Relaxed structures from a DFT study of interstitial Cl in amorphous InGaZnO4

They can include metastable forms and reference structures, such as a clean host or a free molecule. Learned potentials proposed many of the starting structures, and made any amorphous part.

A periodic cell (ClGa24In24O96Zn24, charge -1), relaxed in r2SCAN:
169
Lattice="12.855 0 0 0 12.855 0 0 0 12.855" pbc="T T T"
O 6.538 10.062 0.006
O 5.431 7.519 0.182
O 11.278 8.657 0.325
O 0.854 7.776 0.375
O 8.263 7.476 0.452
In 2.864 7.951 0.466
O 2.963 10.026 0.6
Zn 4.761 10.83 0.892
O 0.832 4.019 1.007
O 0.205 11.03 1.012
In 7.955 11.501 0.987
Ga 5.888 0.776 1.108
Zn 7.952 3.363 1.079
Zn 11.238 10.458 1.131
In 5.115 5.742 1.307
Ga 6.646 8.534 1.293
Zn 0.688 0.459 1.478
Ga 10.299 1.052 1.495
In 11.68 4.143 1.465
O 11.14 6.074 1.497
Zn 2.43 3.081 1.611
O 9.882 2.883 1.734
Zn 12.366 7.479 1.697
O 4.352 1.654 1.873
Zn 9.378 6.66 1.876
O 6.658 4.562 1.966
O 3.491 6.909 2.129
O 6.148 12.048 2.084
O 2.255 12.247 2.114
O 7.049 1.895 2.164
O 7.914 9.732 2.192
O 5.249 9.479 2.286
O 11.83 0.587 2.392
O 9.12 12.783 2.419
O 3.756 4.283 2.564
In 1.368 10.508 2.744
O 6.318 7.075 2.82
O 1.561 1.856 2.916
O 10.577 10.502 3.006
In 5.511 3.049 3.08
O 0.29 8.557 3.15
O 8.927 5.211 3.32
In 3.26 0.664 3.375
O 9.932 7.807 3.407
Ga 3.023 5.663 3.47
Ga 9.136 9.429 3.501
Zn 7.936 0.909 3.645
O 11.774 3.828 3.598
Zn 4.647 8.135 3.556
Ga 7.128 5.628 3.71
O 1.246 6.041 3.732
In 6.197 10.794 3.737
O 2.725 9.334 3.829
Zn 10.847 12.35 3.824
Zn 9.869 3.14 3.853
Zn 11.796 9.448 4.18
In 0.006 1.888 4.323
Ga 1.669 7.862 4.296
O 12.843 11.183 4.318
O 4.33 12.017 4.461
O 4.402 2.021 4.639
O 6.021 4.456 4.638
Ga 0.046 4.925 4.597
O 10.852 1.409 4.69
O 8.252 2.524 4.702
O 3.532 6.919 4.777
In 9.884 6.301 4.862
O 8.06 9.846 4.929
O 7.018 12.531 4.926
O 5.373 9.371 5.105
Zn 3.653 10.367 5.23
O 0.976 3.547 5.347
O 7.81 6.669 5.401
O 11.839 6.075 5.521
In 5.29 0.501 5.821
O 10.975 8.924 5.816
O 0.803 0.659 5.874
Zn 4.747 3.643 5.863
O 10.037 11.891 5.854
Ga 0.59 11.732 5.963
O 1.232 8.081 6.068
Zn 8.151 11.495 6.098
In 6.962 8.503 6.218
O 2.203 10.97 6.38
Zn 10.485 0.944 6.522
O 9.55 4.902 6.529
O 3.404 4.728 6.583
Zn 12.303 7.711 6.64
In 7.801 2.888 6.652
Ga 10.729 10.459 6.785
In 3.88 6.766 6.917
O 5.737 2.311 6.955
Ga 1.841 3.815 6.978
Ga 7.997 5.805 7.149
Ga 1.984 9.355 7.173
O 5.922 6.935 7.279
O 8.701 1.136 7.399
O 3.831 9.049 7.432
O 12.371 11.039 7.365
Zn 11.348 5.197 7.519
O 7.111 10.363 7.505
O 11.767 1.831 7.655
O 4.66 12.687 7.673
Zn 0.779 1.145 7.837
O 2.413 2.272 7.819
O 0.546 4.846 7.768
O 7.411 4.33 8.139
O 8.326 7.378 8.078
O 11.53 7.037 8.2
In 5.095 10.723 8.243
O 9.759 10.054 8.278
In 4.356 1.894 8.564
O 2.815 6.831 8.695
O 1.161 9.15 8.752
Zn 6.664 7.24 9.11
In 10.032 8.058 9.134
Ga 8.598 1.069 9.218
Ga 11.434 2.674 9.221
Ga 8.212 10.643 9.192
O 0.974 12.569 9.246
O 11.146 4.485 9.36
In 1.133 5.912 9.433
In 12.658 10.584 9.521
O 6.929 1.663 9.745
Zn 2.743 12.144 9.716
O 4.661 3.609 9.769
In 3.023 8.674 9.764
O 3.753 10.593 9.83
O 6.468 11.211 9.895
O 9.861 2.102 9.998
O 8.949 12.248 9.978
O 5.356 8.25 10.099
O 0.058 2.147 10.182
In 6.757 3.811 10.182
O 4.062 0.716 10.313
O 8.282 9.165 10.391
O 11.304 9.117 10.506
O 6.603 5.926 10.636
O 1.87 4.441 10.704
O 11.776 12.043 10.834
Ga 11.169 5.506 10.908
O 12.666 6.605 10.896
In 6.084 0.107 10.99
Ga 0.262 0.459 10.991
O 9.76 6.718 10.961
Zn 6.332 9.578 11.08
Ga 3.553 3.933 11.228
O 0.96 9.743 11.241
Ga 4.972 6.809 11.353
O 3.167 7.425 11.37
Ga 10.091 12.32 11.477
O 1.948 12.425 11.723
Zn 9.828 2.805 11.812
Ga 12.636 8.323 11.771
In 0.627 3.258 11.926
Zn 8.16 6.007 11.914
O 8.305 4.039 12.015
In 9.555 8.78 12.043
Ga 3.312 0.807 12.093
O 11.373 4.06 12.103
O 4.369 5.226 12.245
O 2.806 2.546 12.363
Cl 5.76 2.703 12.383
O 10.082 0.973 12.53
Ga 1.543 10.819 12.595
O 7.283 0.236 12.664
O 0.201 1.298 12.672
O 9.694 10.934 12.7
O 4.67 12.618 12.73

A periodic cell (ClGa24In24O96Zn24, charge -1), relaxed in HSE06:
169
Lattice="12.855 0 0 0 12.855 0 0 0 12.855" pbc="T T T"
O 5.488 7.494 0.176
O 11.275 8.651 0.314
O 8.286 7.465 0.431
O 0.844 7.745 0.355
In 2.835 7.949 0.443
O 2.979 10.009 0.572
Zn 4.772 10.809 0.866
O 0.806 3.998 1.007
O 0.208 11.001 1.032
In 7.952 11.496 0.98
Ga 5.891 0.766 1.115
Zn 7.94 3.365 1.088
Zn 11.228 10.453 1.128
In 5.129 5.753 1.306
Ga 6.664 8.542 1.269
Zn 0.664 0.461 1.486
Ga 10.272 1.045 1.489
In 11.666 4.142 1.468
Zn 2.406 3.089 1.627
O 11.15 6.066 1.566
O 9.884 2.879 1.741
Zn 12.375 7.48 1.694
O 4.349 1.645 1.871
Zn 9.383 6.677 1.884
O 6.636 4.553 1.97
O 3.5 6.919 2.09
O 7.958 9.705 2.119
O 6.162 12.041 2.089
O 2.226 12.24 2.13
O 7.026 1.899 2.177
O 5.285 9.479 2.283
O 11.799 0.561 2.359
O 9.094 12.787 2.414
O 3.741 4.294 2.564
O 6.308 7.054 2.841
In 1.328 10.524 2.779
O 1.555 1.848 2.939
O 10.56 10.506 3.006
In 5.484 3.051 3.064
O 0.276 8.568 3.162
O 8.911 5.228 3.325
In 3.257 0.659 3.352
Ga 3.015 5.694 3.434
O 9.914 7.825 3.428
Zn 4.651 8.139 3.539
Ga 9.113 9.44 3.484
Zn 7.911 0.902 3.649
O 11.791 3.816 3.597
Ga 7.12 5.613 3.723
O 1.246 6.057 3.709
In 6.159 10.811 3.745
O 2.702 9.338 3.807
Zn 10.875 12.35 3.819
Zn 9.905 3.098 3.872
Zn 11.764 9.447 4.173
Ga 1.656 7.874 4.302
O 12.814 11.197 4.338
In 0.041 1.908 4.371
O 4.306 12.022 4.449
O 4.39 2.012 4.626
O 6.038 4.412 4.636
Ga 0.045 4.944 4.571
O 10.906 1.393 4.698
O 8.296 2.491 4.739
In 9.891 6.301 4.844
O 3.514 6.929 4.758
O 8.001 9.851 4.884
O 6.978 12.539 4.945
O 5.347 9.379 5.093
Zn 3.625 10.365 5.211
O 0.965 3.582 5.363
O 7.821 6.655 5.438
O 11.857 6.119 5.464
In 5.244 0.498 5.816
Zn 4.732 3.643 5.848
O 10.975 8.957 5.825
O 0.814 0.655 5.895
O 10.012 11.89 5.876
Ga 0.572 11.736 5.98
O 1.241 8.091 6.079
Zn 8.128 11.477 6.083
In 6.929 8.492 6.19
O 2.179 10.96 6.358
Zn 10.474 0.951 6.526
O 9.64 4.934 6.52
O 3.405 4.743 6.578
Zn 12.291 7.724 6.62
In 7.737 2.836 6.651
Ga 10.726 10.476 6.805
In 3.856 6.782 6.892
O 5.692 2.297 6.963
Ga 1.844 3.842 6.983
Ga 8.106 5.78 7.159
Ga 1.981 9.367 7.189
O 5.868 6.995 7.256
O 8.7 1.15 7.418
O 3.825 9.077 7.443
O 12.365 11.05 7.393
Zn 11.39 5.223 7.534
O 7.096 10.342 7.498
O 11.769 1.827 7.665
O 4.641 12.683 7.662
O 2.406 2.296 7.821
O 0.573 4.876 7.795
Zn 0.782 1.145 7.858
O 7.433 4.314 8.1
O 8.321 7.333 8.119
O 11.511 7.069 8.182
In 5.106 10.738 8.239
O 9.736 10.041 8.27
In 4.322 1.886 8.57
O 2.82 6.84 8.681
O 1.209 9.194 8.789
Zn 6.621 7.186 9.07
In 10.023 8.062 9.135
Ga 8.615 1.074 9.231
Ga 11.442 2.676 9.223
Ga 8.218 10.646 9.193
O 0.996 12.569 9.268
O 11.158 4.483 9.36
In 1.183 5.905 9.466
In 12.669 10.583 9.545
In 3.087 8.663 9.739
O 6.952 1.668 9.763
O 4.66 3.583 9.78
O 3.795 10.58 9.838
Zn 2.755 12.112 9.76
O 6.484 11.235 9.882
O 9.874 2.109 10
O 8.966 12.25 9.974
O 5.375 8.227 10.107
O 0.06 2.15 10.191
In 6.75 3.795 10.17
O 4.075 0.71 10.318
O 8.297 9.184 10.404
O 11.301 9.117 10.495
O 6.599 5.89 10.616
O 1.885 4.436 10.734
O 11.781 12.055 10.828
Ga 11.188 5.512 10.893
O 12.678 6.614 10.869
In 6.091 0.115 10.994
Ga 0.274 0.458 10.988
O 9.779 6.717 10.954
Zn 6.35 9.583 11.055
Ga 3.569 3.921 11.252
O 0.926 9.764 11.273
Ga 4.992 6.801 11.362
O 3.193 7.436 11.365
Ga 10.099 12.321 11.477
O 1.964 12.42 11.74
Zn 9.835 2.815 11.809
Ga 12.628 8.326 11.763
In 0.628 3.251 11.931
Zn 8.172 5.999 11.883
O 8.3 4.03 12.021
In 9.56 8.777 12.04
Ga 3.322 0.807 12.098
O 11.382 4.078 12.105
O 4.38 5.227 12.251
O 2.813 2.539 12.372
Cl 5.759 2.693 12.378
O 10.074 0.974 12.525
Ga 1.547 10.82 12.619
O 7.275 0.228 12.67
O 0.226 1.294 12.662
O 9.694 10.939 12.694
O 4.678 12.623 12.733
O 6.527 10.067 12.843
